Relaxed point defects in Mg4TiN4 (P-1)

Each is one defect in a periodic cell, named by the atoms that it adds and removes. Nearby atoms may have rearranged, and its site needn't be the most stable one. Unless it was free, the lattice is the bulk crystal's, which may come from another functional.

Co in place of one Ti atom (CoMg32N32Ti7, charge -1, atomic moments summing to 3.6 μB), loosely relaxed in r2SCAN:
72
Lattice="8.8894 -5.072 -0.0012 -6.3406 -2.5624 -7.7553 6.4677 2.5222 -7.7553" pbc="T T T"
N 6.818 -3.859 -14.672
Ti 7.858 -4.958 -13.409
N 4.005 -3.904 -13.152
Mg 5.734 -2.723 -13.223
N 9.439 -3.89 -13.149
N 6.97 -5.54 -11.839
N 3.527 -0.462 -11.83
Mg 3.17 -2.522 -11.656
Mg 4.924 -5.148 -11.623
Mg 8.657 -2.532 -11.596
Mg 1.484 -0.015 -11.552
N 6.566 -2.157 -11.431
N 1.126 -2.127 -11.422
Mg 7.811 -4.95 -10.052
N 4.084 -3.769 -10.119
N 9.515 -3.794 -10.086
Mg 2.365 -4.958 -10.048
Mg 4.275 0.162 -10.016
Ti 0.239 -2.712 -9.855
Ti 5.676 -2.705 -9.852
Co 11.148 -2.57 -9.891
N 3.102 -6.368 -8.696
N -0.405 -1.327 -8.694
N 5.065 -1.292 -8.695
N 10.451 -1.281 -8.668
N 1.28 -3.813 -8.6
N 6.703 -3.807 -8.593
Mg 8.647 -2.672 -8.465
N 3.251 1.236 -8.534
Mg -2.268 -2.682 -8.428
Mg 3.154 -2.673 -8.427
Mg 13.952 -2.692 -8.42
Mg 1.421 0.145 -8.393
Mg -0.593 -5.024 -8.335
Mg 4.849 -5.002 -8.337
Mg 6.801 0.075 -8.326
Mg 2.199 -5.189 -7.183
Mg 7.638 -5.179 -7.199
Mg 4.155 -0.109 -7.179
Mg 9.587 -0.113 -7.18
Mg 11.287 -2.455 -7.145
Mg -5.003 -2.447 -7.083
Mg 0.43 -2.435 -7.095
Mg 5.867 -2.433 -7.094
N -3.124 -1.317 -6.923
N 2.295 -1.331 -6.915
N 7.726 -1.303 -6.911
N -1.467 -3.822 -6.816
N 3.955 -3.82 -6.826
N 9.37 -3.823 -6.821
N 5.944 1.273 -6.808
Ti -2.088 -2.414 -5.659
Ti 3.333 -2.415 -5.66
Ti 8.766 -2.41 -5.67
Mg 4.685 -5.239 -5.486
Mg 1.219 -0.167 -5.483
Mg 6.646 -0.147 -5.456
N -0.503 -1.351 -5.399
N 4.919 -1.337 -5.404
N 2.46 -2.962 -4.075
N 7.885 -2.97 -4.083
Mg 7.554 -5.047 -3.904
Mg 0.403 -2.603 -3.852
Mg 5.833 -2.593 -3.864
Mg 4.077 0.027 -3.901
N 5.508 -4.664 -3.717
N 2.027 0.418 -3.684
N -0.43 -1.21 -2.357
N 5.001 -1.227 -2.369
Mg 3.286 -2.419 -2.281
Ti 1.155 -0.147 -2.099
N 2.193 -1.243 -0.842

Co in place of one Ti atom (CoMg32N32Ti7, charge -3, atomic moments summing to 2.2 μB), loosely relaxed in r2SCAN:
72
Lattice="8.8894 -5.072 -0.0012 -6.3406 -2.5624 -7.7553 6.4677 2.5222 -7.7553" pbc="T T T"
N 6.828 -3.846 -14.621
Ti 7.855 -4.964 -13.398
N 9.438 -3.895 -13.158
Mg 5.73 -2.722 -13.218
N 4.001 -3.9 -13.137
N 6.96 -5.555 -11.823
N 3.551 -0.489 -11.812
Mg 4.91 -5.152 -11.631
Mg 3.153 -2.535 -11.647
Mg 8.734 -2.531 -11.559
Mg 1.51 0.042 -11.526
N 6.588 -2.173 -11.424
N 1.117 -2.102 -11.413
N 4.079 -3.764 -10.115
N 9.519 -3.805 -10.08
Mg 2.344 -4.969 -10.029
Mg 7.827 -4.94 -10.047
Co 11.459 -2.493 -9.962
Mg 4.257 0.185 -9.978
Ti 0.227 -2.707 -9.849
Ti 5.681 -2.702 -9.846
N 3.106 -6.364 -8.695
N -0.435 -1.341 -8.682
N 5.068 -1.301 -8.681
N 1.271 -3.808 -8.606
N 6.678 -3.82 -8.588
N 10.399 -1.262 -8.6
Mg 13.885 -2.659 -8.452
Mg 8.743 -2.635 -8.51
Mg -0.618 -5.125 -8.394
Mg 4.837 -5.01 -8.361
Mg -2.268 -2.701 -8.424
Mg 3.138 -2.667 -8.427
Mg 1.431 0.182 -8.406
N 3.265 1.182 -8.431
Mg 6.802 0.077 -8.322
Mg 2.176 -5.191 -7.181
Mg 7.626 -5.168 -7.197
Mg 11.288 -2.449 -7.183
Mg 9.588 -0.11 -7.17
Mg -5.023 -2.461 -7.089
Mg 0.412 -2.453 -7.098
Mg 5.878 -2.44 -7.085
Mg 4.158 -0.11 -7.147
N 3.926 -3.826 -6.861
N 2.274 -1.365 -6.893
N -3.135 -1.337 -6.947
N 7.705 -1.285 -6.884
N -1.447 -3.812 -6.807
N 9.341 -3.833 -6.822
N 5.97 1.288 -6.81
Ti -2.097 -2.412 -5.654
Ti 3.321 -2.439 -5.653
Ti 8.756 -2.405 -5.674
Mg 4.667 -5.247 -5.568
Mg 1.203 -0.171 -5.492
N -0.513 -1.354 -5.393
N 4.9 -1.329 -5.411
Mg 6.636 -0.138 -5.443
N 2.437 -2.94 -4.066
N 7.92 -2.93 -4.076
Mg 7.511 -5.015 -3.884
N 5.509 -4.623 -3.943
Mg 5.844 -2.615 -3.858
Mg 4.057 0.014 -3.893
Mg 0.387 -2.613 -3.845
N 2.012 0.416 -3.696
N -0.414 -1.227 -2.356
N 4.99 -1.215 -2.381
Mg 3.306 -2.48 -2.255
Ti 1.158 -0.149 -2.097
N 2.192 -1.232 -0.843

Co in place of one Ti atom (CoMg32N32Ti7, charge -2, atomic moments summing to 2.8 μB), loosely relaxed in r2SCAN:
72
Lattice="8.8894 -5.072 -0.0012 -6.3406 -2.5624 -7.7553 6.4677 2.5222 -7.7553" pbc="T T T"
N 6.819 -3.857 -14.661
Ti 7.858 -4.957 -13.407
N 9.439 -3.887 -13.155
Mg 5.734 -2.72 -13.227
N 4.009 -3.898 -13.147
N 6.963 -5.55 -11.841
N 3.536 -0.474 -11.824
Mg 3.164 -2.526 -11.655
Mg 4.919 -5.146 -11.63
Mg 8.698 -2.53 -11.565
Mg 1.493 0.015 -11.536
N 6.579 -2.166 -11.433
N 1.124 -2.115 -11.413
Mg 7.81 -4.951 -10.05
N 4.085 -3.765 -10.118
N 9.5 -3.812 -10.079
Mg 2.362 -4.954 -10.042
Mg 4.274 0.154 -10.003
Ti 0.228 -2.711 -9.852
Ti 5.684 -2.709 -9.853
Co 11.266 -2.592 -9.893
N 3.095 -6.365 -8.7
N -0.422 -1.337 -8.688
N 5.078 -1.301 -8.691
N 1.27 -3.817 -8.603
N 6.689 -3.813 -8.588
N 10.408 -1.259 -8.645
Mg 8.702 -2.651 -8.493
N 3.266 1.19 -8.496
Mg -0.631 -5.064 -8.358
Mg -2.269 -2.689 -8.426
Mg 3.148 -2.67 -8.429
Mg 13.923 -2.694 -8.427
Mg 1.419 0.161 -8.4
Mg 4.842 -5.004 -8.342
Mg 6.807 0.077 -8.324
Mg 2.189 -5.189 -7.183
Mg 7.635 -5.171 -7.201
Mg 11.279 -2.447 -7.178
Mg 4.164 -0.117 -7.168
Mg 9.583 -0.106 -7.18
Mg -5.012 -2.446 -7.086
Mg 0.421 -2.444 -7.096
Mg 5.874 -2.436 -7.087
N -3.13 -1.321 -6.931
N 2.288 -1.347 -6.908
N 7.715 -1.293 -6.895
N -1.46 -3.809 -6.806
N 3.942 -3.823 -6.841
N 9.361 -3.826 -6.816
N 5.959 1.28 -6.805
Ti -2.091 -2.403 -5.654
Ti 3.336 -2.424 -5.657
Ti 8.769 -2.401 -5.674
Mg 4.687 -5.231 -5.501
Mg 1.218 -0.169 -5.487
N -0.501 -1.348 -5.399
N 4.915 -1.329 -5.405
Mg 6.645 -0.142 -5.446
N 2.445 -2.949 -4.079
N 7.911 -2.943 -4.079
Mg 7.541 -5.027 -3.905
Mg 0.396 -2.607 -3.854
Mg 5.839 -2.608 -3.866
Mg 4.068 0.02 -3.898
N 5.526 -4.641 -3.79
N 2.02 0.42 -3.686
N -0.429 -1.216 -2.36
N 4.994 -1.224 -2.379
Mg 3.283 -2.448 -2.271
Ti 1.149 -0.147 -2.1
N 2.189 -1.227 -0.844

Co in place of one Ti atom (CoMg32N32Ti7, atomic moments summing to 0.9 μB), loosely relaxed in r2SCAN:
72
Lattice="8.8894 -5.072 -0.0012 -6.3406 -2.5624 -7.7553 6.4677 2.5222 -7.7553" pbc="T T T"
N 6.822 -3.856 -14.679
Ti 7.86 -4.953 -13.413
N 4.003 -3.906 -13.163
Mg 5.736 -2.718 -13.234
N 9.445 -3.894 -13.143
N 6.993 -5.527 -11.83
N 3.535 -0.452 -11.843
Mg 3.184 -2.519 -11.666
Mg 4.941 -5.136 -11.623
Mg 8.66 -2.493 -11.63
Mg 1.502 -0.042 -11.595
N 6.575 -2.155 -11.442
N 1.138 -2.133 -11.434
Mg 2.369 -4.962 -10.065
N 4.096 -3.767 -10.127
N 9.595 -3.739 -10.076
Mg 7.815 -4.931 -10.049
Mg 4.293 0.146 -10.035
Ti 0.25 -2.702 -9.862
Ti 5.681 -2.695 -9.867
Co 11.137 -2.694 -9.854
N 3.103 -6.375 -8.702
N 10.46 -1.352 -8.724
N -0.373 -1.293 -8.707
N 5.053 -1.284 -8.701
N 1.288 -3.804 -8.61
N 6.72 -3.792 -8.611
N 12.095 -3.791 -8.582
Mg -0.569 -5.02 -8.352
Mg 4.852 -5 -8.35
Mg -2.27 -2.687 -8.443
Mg 3.16 -2.668 -8.44
Mg 8.628 -2.656 -8.442
Mg 13.984 -2.661 -8.428
Mg 1.401 0.108 -8.347
Mg 6.801 0.076 -8.336
Mg 2.207 -5.181 -7.194
Mg 7.632 -5.175 -7.197
Mg 4.154 -0.107 -7.175
Mg 9.583 -0.12 -7.184
Mg -4.993 -2.446 -7.092
Mg 0.438 -2.431 -7.104
Mg 5.863 -2.429 -7.096
Mg 11.279 -2.442 -7.123
N -3.121 -1.308 -6.928
N 2.3 -1.308 -6.925
N 7.729 -1.3 -6.913
N -1.475 -3.835 -6.841
N 3.962 -3.814 -6.833
N 9.366 -3.817 -6.816
N 5.915 1.27 -6.825
Ti -2.084 -2.419 -5.678
Ti 3.337 -2.401 -5.673
Ti 8.754 -2.413 -5.663
Mg 4.679 -5.23 -5.491
Mg 1.214 -0.161 -5.47
Mg 6.645 -0.141 -5.467
N -0.509 -1.349 -5.406
N 4.919 -1.329 -5.404
N 7.845 -2.996 -4.09
N 2.451 -2.942 -4.099
Mg 7.531 -5.058 -3.891
Mg 0.398 -2.597 -3.862
Mg 5.817 -2.567 -3.86
Mg 4.08 0.036 -3.899
N 2.031 0.435 -3.683
N 5.415 -4.653 -3.625
N -0.439 -1.202 -2.363
N 5.006 -1.221 -2.365
Mg 3.292 -2.436 -2.307
Ti 1.161 -0.15 -2.108
N 2.202 -1.265 -0.853

Co in place of one Ti atom (CoMg72N72Ti17, charge +1), loosely relaxed in r2SCAN:
162
Lattice="7.846 -7.5911 7.7539 7.9732 -7.6313 -7.7567 8.3001 7.6407 7.7558" pbc="T T T"
N 8.398 -6.412 -5.352
N 11.367 -8.042 -4.087
Mg 11.031 -10.12 -3.9
Mg 7.574 -5.006 -3.884
Mg 9.341 -7.666 -3.842
N 5.518 -4.656 -3.674
N 10.875 -4.681 -3.489
N 11.943 -11.361 -2.356
Mg 12.158 -7.462 -2.304
N 8.562 -6.237 -2.32
Mg 3.287 -2.394 -2.287
Mg 8.702 -2.406 -2.301
Ti 13.519 -10.284 -2.092
Co 10.039 -5.222 -2.062
N 9.408 -3.894 -0.995
N 12.878 -8.871 -0.935
N 11.024 -6.278 -0.918
N 4.016 -3.809 -0.935
N 14.85 -3.803 -0.939
N 14.554 -11.385 -0.831
N 7.632 -1.266 -0.84
N 2.203 -1.241 -0.831
N 13.052 -1.239 -0.835
Mg 11.002 -10.261 -0.671
Mg 7.54 -5.175 -0.663
Mg 12.95 -5.162 -0.689
Mg 9.232 -7.518 -0.573
Mg 14.639 -7.511 -0.58
Mg 5.767 -2.449 -0.579
Mg 11.207 -2.44 -0.579
Mg 15.475 -12.765 0.581
Mg 12.007 -7.713 0.59
Mg 3.123 -2.624 0.578
Mg 8.532 -2.62 0.594
Mg 13.973 -2.615 0.575
Mg 13.702 -10.025 0.671
Mg 10.23 -4.955 0.658
Mg 15.663 -4.942 0.665
Mg 1.353 0.12 0.682
Mg 6.778 0.12 0.672
Mg 12.204 0.131 0.674
N 10.158 -8.88 0.839
N 15.574 -8.886 0.831
N 6.69 -3.822 0.841
N 12.096 -3.823 0.819
N 8.347 -6.329 0.933
N 13.717 -6.338 0.918
N 4.884 -1.257 0.931
N 10.285 -1.273 0.925
N 15.728 -1.244 0.948
Ti 11.187 -9.998 2.096
Ti 16.607 -9.984 2.091
Ti 7.72 -4.926 2.096
Ti 13.128 -4.921 2.086
Ti 4.264 0.148 2.092
Ti 9.679 0.145 2.093
Ti 15.113 0.162 2.117
Mg 17.942 -12.828 2.31
Mg 9.064 -7.743 2.294
Mg 14.483 -7.739 2.284
N 9.302 -3.855 2.348
N 14.722 -3.86 2.347
Mg 5.6 -2.673 2.292
Mg 11.021 -2.673 2.286
Mg 16.452 -2.668 2.292
N 12.77 -8.932 2.358
N 18.192 -8.925 2.365
N 5.841 1.222 2.365
N 11.264 1.212 2.356
N 15.738 -10.543 3.668
N 6.85 -5.484 3.681
N 12.268 -5.478 3.673
N 17.697 -5.479 3.68
N 8.804 -0.403 3.676
N 14.244 -0.398 3.701
Mg 13.685 -10.171 3.895
Mg 19.085 -10.132 3.925
Mg 11.935 -7.553 3.858
Mg 17.354 -7.548 3.86
Mg 10.218 -5.103 3.9
Mg 15.644 -5.096 3.897
Mg 8.472 -2.479 3.86
Mg 13.898 -2.478 3.856
Mg 6.756 -0.03 3.901
Mg 12.183 -0.024 3.902
Mg 5.033 2.562 3.882
Mg 10.424 2.594 3.857
N 9.882 -7.177 4.086
N 15.304 -7.169 4.075
N 6.42 -2.1 4.084
N 11.847 -2.098 4.073
N 17.282 -2.093 4.079
N 8.369 2.985 4.079
N 12.856 -8.798 5.396
N 18.276 -8.817 5.412
N 9.39 -3.724 5.398
N 14.818 -3.715 5.396
N 5.909 1.353 5.406
N 11.352 1.354 5.397
Mg 7.668 -4.909 5.474
Mg 13.097 -4.91 5.464
Mg 18.518 -4.903 5.468
Mg 9.629 0.166 5.467
Mg 15.057 0.177 5.48
Mg 6.152 5.238 5.451
Ti 9.012 -7.733 5.67
Ti 14.443 -7.738 5.658
Ti 19.863 -7.731 5.666
Ti 10.976 -2.656 5.66
Ti 16.404 -2.647 5.658
Ti 7.504 2.42 5.663
Ti 12.939 2.424 5.661
N 8.394 -6.323 6.834
N 13.823 -6.33 6.821
N 19.242 -6.323 6.82
N 10.354 -1.249 6.823
N 15.79 -1.229 6.818
N 12.008 -3.76 6.915
N 17.431 -3.749 6.922
N 8.535 1.318 6.918
N 13.981 1.322 6.915
Mg 11.924 -7.705 7.083
Mg 17.341 -7.713 7.083
Mg 22.771 -7.697 7.094
Mg 8.457 -2.626 7.084
Mg 13.877 -2.627 7.08
Mg 10.417 2.451 7.083
Mg 10.15 -4.956 7.189
Mg 15.575 -4.956 7.176
Mg 20.999 -4.951 7.185
Mg 12.106 0.12 7.176
Mg 8.641 5.196 7.184
Mg 12.93 -5.135 8.329
Mg 18.352 -5.136 8.331
Mg 9.461 -0.056 8.328
Mg 14.888 -0.058 8.336
Mg 11.158 -2.391 8.427
Mg 16.58 -2.385 8.428
Mg 13.113 2.687 8.427
N 11.069 -6.326 8.614
N 16.494 -6.34 8.59
N 21.927 -6.33 8.606
N 13.032 -1.261 8.593
N 9.564 3.815 8.593
N 9.268 -3.772 8.708
N 14.681 -3.766 8.69
N 20.103 -3.767 8.693
N 11.219 1.305 8.688
Ti 14.049 -2.37 9.846
Ti 10.594 2.712 9.851
Mg 15.41 -5.188 10.041
Mg 20.832 -5.182 10.05
Mg 11.94 -0.106 10.044
N 15.634 -1.3 10.122
N 12.181 3.778 10.115
N 13.118 -2.97 11.413
N 18.618 -2.925 11.432
Mg 14.818 0.089 11.62
Mg 16.572 -2.537 11.658
Mg 13.097 2.531 11.658
N 12.765 0.447 11.838
N 15.727 -1.164 13.154

Co in place of one Ti atom (CoMg72N72Ti17, charge +3, atomic moments summing to 1.6 μB), relaxed in r2SCAN:
162
Lattice="7.846 -7.5911 7.7539 7.9732 -7.6313 -7.7567 8.3001 7.6407 7.7558" pbc="T T T"
N 8.397 -6.407 -5.335
N 11.353 -8.025 -4.083
Mg 11.03 -10.123 -3.903
Mg 9.331 -7.684 -3.86
Mg 7.555 -4.993 -3.906
N 5.515 -4.655 -3.673
N 10.828 -4.713 -3.46
N 11.939 -11.356 -2.36
Mg 12.178 -7.474 -2.314
N 8.569 -6.225 -2.325
Mg 3.283 -2.396 -2.287
Mg 8.694 -2.376 -2.307
Ti 13.513 -10.283 -2.091
Co 10.029 -5.226 -2.032
N 9.422 -3.907 -1.008
N 12.866 -8.865 -0.933
N 11.016 -6.247 -0.933
N 4.013 -3.811 -0.935
N 14.842 -3.804 -0.935
N 14.548 -11.38 -0.832
N 7.63 -1.274 -0.837
N 2.199 -1.238 -0.836
N 13.052 -1.232 -0.828
Mg 10.996 -10.261 -0.673
Mg 12.978 -5.144 -0.692
Mg 9.217 -7.54 -0.553
Mg 14.639 -7.514 -0.58
Mg 7.503 -5.185 -0.646
Mg 5.757 -2.449 -0.58
Mg 11.227 -2.413 -0.569
Mg 15.463 -12.759 0.573
Mg 12.024 -7.739 0.624
Mg 3.116 -2.623 0.574
Mg 8.514 -2.59 0.628
Mg 13.979 -2.606 0.578
Mg 13.7 -10.03 0.673
Mg 10.21 -4.959 0.703
Mg 15.668 -4.937 0.668
Mg 1.35 0.113 0.678
Mg 6.774 0.122 0.674
Mg 12.205 0.142 0.68
N 10.159 -8.871 0.838
N 15.569 -8.884 0.832
N 6.688 -3.823 0.837
N 12.076 -3.836 0.805
N 8.358 -6.322 0.929
N 13.698 -6.341 0.918
N 4.877 -1.255 0.932
N 10.278 -1.275 0.923
N 15.731 -1.237 0.953
Ti 11.18 -10.004 2.099
Ti 16.602 -9.978 2.087
Ti 7.711 -4.923 2.1
Ti 13.112 -4.925 2.083
Ti 4.261 0.147 2.089
Ti 9.674 0.147 2.09
Ti 15.106 0.166 2.119
Mg 17.933 -12.834 2.28
Mg 9.057 -7.747 2.297
Mg 14.483 -7.743 2.285
N 14.703 -3.862 2.346
N 9.291 -3.846 2.347
Mg 5.594 -2.672 2.292
Mg 11.013 -2.666 2.287
Mg 16.447 -2.67 2.291
N 12.767 -8.939 2.363
N 18.186 -8.917 2.361
N 5.84 1.219 2.361
N 11.257 1.211 2.357
N 15.745 -10.544 3.674
N 6.844 -5.486 3.68
N 12.249 -5.478 3.673
N 17.685 -5.47 3.678
N 8.802 -0.404 3.675
N 14.23 -0.401 3.695
Mg 13.682 -10.168 3.901
Mg 19.076 -10.088 3.913
Mg 11.936 -7.564 3.86
Mg 17.355 -7.54 3.854
Mg 10.203 -5.089 3.911
Mg 15.634 -5.094 3.899
Mg 8.464 -2.476 3.87
Mg 13.889 -2.48 3.857
Mg 6.758 -0.03 3.896
Mg 12.168 -0.022 3.903
Mg 5.068 2.543 3.866
Mg 10.416 2.594 3.857
N 9.886 -7.165 4.081
N 15.302 -7.174 4.076
N 6.412 -2.098 4.083
N 11.844 -2.104 4.069
N 17.279 -2.098 4.079
N 8.358 2.986 4.079
N 12.854 -8.795 5.396
N 18.277 -8.82 5.419
N 9.381 -3.722 5.4
N 14.811 -3.714 5.395
N 5.901 1.357 5.41
N 11.347 1.356 5.398
Mg 7.657 -4.907 5.476
Mg 13.084 -4.909 5.467
Mg 18.511 -4.899 5.469
Mg 9.621 0.168 5.469
Mg 15.019 0.161 5.479
Mg 6.146 5.24 5.453
Ti 9.011 -7.729 5.669
Ti 14.438 -7.736 5.663
Ti 19.865 -7.723 5.671
Ti 10.969 -2.656 5.659
Ti 16.401 -2.648 5.66
Ti 7.505 2.423 5.667
Ti 12.93 2.427 5.659
N 8.389 -6.325 6.835
N 13.818 -6.329 6.82
N 19.239 -6.319 6.82
N 10.35 -1.248 6.82
N 15.795 -1.218 6.816
N 11.999 -3.762 6.912
N 17.424 -3.745 6.923
N 8.527 1.319 6.92
N 13.977 1.319 6.912
Mg 11.917 -7.704 7.08
Mg 17.339 -7.704 7.085
Mg 22.769 -7.692 7.096
Mg 8.45 -2.621 7.082
Mg 13.863 -2.632 7.079
Mg 10.41 2.454 7.081
Mg 10.144 -4.956 7.181
Mg 15.572 -4.955 7.176
Mg 20.994 -4.947 7.185
Mg 12.096 0.118 7.174
Mg 8.638 5.199 7.182
Mg 12.923 -5.132 8.328
Mg 18.347 -5.133 8.334
Mg 9.457 -0.052 8.326
Mg 14.875 -0.064 8.344
Mg 11.152 -2.392 8.424
Mg 16.571 -2.391 8.434
Mg 13.1 2.685 8.43
N 11.065 -6.326 8.615
N 16.489 -6.339 8.589
N 21.927 -6.324 8.612
N 13.028 -1.267 8.595
N 9.557 3.819 8.591
N 9.265 -3.769 8.709
N 14.673 -3.76 8.692
N 20.097 -3.764 8.693
N 11.216 1.31 8.685
Ti 10.587 2.716 9.845
Ti 14.033 -2.376 9.852
Mg 15.415 -5.188 10.034
Mg 11.938 -0.097 10.035
Mg 20.823 -5.178 10.051
N 15.62 -1.304 10.123
N 12.175 3.779 10.115
N 13.078 -2.993 11.424
N 18.61 -2.923 11.434
Mg 14.812 0.086 11.621
Mg 16.566 -2.538 11.66
Mg 13.087 2.53 11.659
N 12.759 0.44 11.836
N 15.727 -1.161 13.154

Co in place of one Ti atom (CoMg72N72Ti17, charge +2, atomic moments summing to 0.9 μB), relaxed in r2SCAN:
162
Lattice="7.846 -7.5911 7.7539 7.9732 -7.6313 -7.7567 8.3001 7.6407 7.7558" pbc="T T T"
N 8.402 -6.405 -5.336
N 11.365 -8.03 -4.086
Mg 11.033 -10.12 -3.905
Mg 9.342 -7.681 -3.856
Mg 7.562 -4.989 -3.899
N 5.518 -4.651 -3.675
N 10.843 -4.706 -3.472
N 11.943 -11.357 -2.36
Mg 12.184 -7.472 -2.317
N 8.582 -6.222 -2.327
Mg 3.287 -2.393 -2.288
Mg 8.698 -2.384 -2.308
Ti 13.516 -10.282 -2.094
Co 10.054 -5.226 -2.037
N 9.417 -3.908 -1.009
N 12.868 -8.864 -0.934
N 11.026 -6.247 -0.931
N 4.017 -3.809 -0.937
N 14.847 -3.803 -0.938
N 14.553 -11.376 -0.833
N 7.634 -1.272 -0.841
N 2.203 -1.238 -0.834
N 13.053 -1.232 -0.829
Mg 11.001 -10.259 -0.674
Mg 7.52 -5.175 -0.654
Mg 12.984 -5.144 -0.69
Mg 9.224 -7.534 -0.557
Mg 14.642 -7.511 -0.581
Mg 5.761 -2.447 -0.582
Mg 11.223 -2.419 -0.572
Mg 15.468 -12.757 0.571
Mg 12.03 -7.734 0.624
Mg 3.121 -2.621 0.573
Mg 8.519 -2.594 0.619
Mg 13.982 -2.606 0.578
Mg 13.702 -10.027 0.671
Mg 10.217 -4.953 0.696
Mg 15.671 -4.935 0.666
Mg 1.353 0.115 0.675
Mg 6.776 0.124 0.669
Mg 12.208 0.142 0.676
N 10.163 -8.869 0.838
N 15.571 -8.881 0.829
N 6.692 -3.819 0.838
N 12.081 -3.832 0.805
N 8.362 -6.32 0.927
N 13.706 -6.341 0.914
N 4.883 -1.253 0.929
N 10.28 -1.273 0.921
N 15.733 -1.236 0.953
Ti 11.182 -10.002 2.1
Ti 16.603 -9.975 2.085
Ti 7.716 -4.921 2.099
Ti 13.122 -4.922 2.084
Ti 4.265 0.148 2.088
Ti 9.678 0.149 2.09
Ti 15.111 0.168 2.119
Mg 17.937 -12.83 2.282
Mg 9.059 -7.745 2.298
Mg 14.481 -7.739 2.285
N 14.713 -3.857 2.343
N 9.297 -3.846 2.346
Mg 5.597 -2.67 2.29
Mg 11.018 -2.665 2.287
Mg 16.452 -2.668 2.291
N 12.768 -8.937 2.361
N 18.189 -8.916 2.359
N 5.843 1.223 2.359
N 11.263 1.214 2.354
N 15.745 -10.539 3.669
N 6.846 -5.481 3.678
N 12.264 -5.477 3.667
N 17.696 -5.472 3.675
N 8.807 -0.4 3.673
N 14.238 -0.398 3.695
Mg 13.683 -10.166 3.899
Mg 19.075 -10.095 3.912
Mg 11.931 -7.552 3.86
Mg 17.353 -7.535 3.853
Mg 10.216 -5.099 3.907
Mg 15.643 -5.094 3.896
Mg 8.468 -2.473 3.866
Mg 13.894 -2.478 3.856
Mg 6.764 -0.029 3.893
Mg 12.176 -0.021 3.901
Mg 5.061 2.546 3.868
Mg 10.42 2.595 3.856
N 9.88 -7.172 4.083
N 15.302 -7.168 4.074
N 6.415 -2.094 4.083
N 11.847 -2.095 4.068
N 17.285 -2.097 4.078
N 8.36 2.991 4.076
N 12.856 -8.794 5.394
N 18.277 -8.818 5.416
N 9.386 -3.72 5.396
N 14.817 -3.711 5.395
N 5.91 1.357 5.406
N 11.352 1.358 5.396
Mg 7.664 -4.906 5.473
Mg 13.094 -4.909 5.459
Mg 18.516 -4.897 5.466
Mg 9.628 0.169 5.466
Mg 15.035 0.169 5.476
Mg 6.15 5.241 5.453
Ti 9.011 -7.729 5.666
Ti 14.44 -7.734 5.657
Ti 19.866 -7.724 5.669
Ti 10.974 -2.654 5.654
Ti 16.404 -2.646 5.657
Ti 7.509 2.424 5.664
Ti 12.935 2.429 5.656
N 8.391 -6.321 6.835
N 13.822 -6.327 6.818
N 19.242 -6.319 6.818
N 10.353 -1.247 6.819
N 15.8 -1.214 6.815
N 12.004 -3.76 6.91
N 17.429 -3.744 6.922
N 8.534 1.322 6.918
N 13.985 1.324 6.909
Mg 11.922 -7.703 7.079
Mg 17.341 -7.704 7.083
Mg 22.772 -7.691 7.097
Mg 8.456 -2.618 7.08
Mg 13.868 -2.63 7.075
Mg 10.416 2.457 7.081
Mg 10.147 -4.955 7.179
Mg 15.574 -4.952 7.172
Mg 20.997 -4.945 7.183
Mg 12.101 0.121 7.171
Mg 8.642 5.201 7.182
Mg 12.927 -5.131 8.322
Mg 18.351 -5.131 8.331
Mg 9.462 -0.051 8.323
Mg 14.882 -0.058 8.339
Mg 11.155 -2.389 8.42
Mg 16.577 -2.387 8.43
Mg 13.107 2.69 8.427
N 11.068 -6.323 8.614
N 16.492 -6.337 8.587
N 21.929 -6.321 8.611
N 13.033 -1.264 8.592
N 9.562 3.821 8.59
N 9.268 -3.768 8.707
N 14.677 -3.757 8.689
N 20.1 -3.761 8.692
N 11.223 1.311 8.682
Ti 14.037 -2.372 9.849
Ti 10.594 2.718 9.847
Mg 15.416 -5.185 10.032
Mg 11.94 -0.096 10.035
Mg 20.827 -5.175 10.05
N 15.623 -1.301 10.119
N 12.18 3.782 10.112
N 13.085 -2.989 11.422
N 18.614 -2.924 11.434
Mg 14.818 0.091 11.621
Mg 16.571 -2.533 11.659
Mg 13.092 2.531 11.656
N 12.764 0.44 11.835
N 15.725 -1.162 13.155
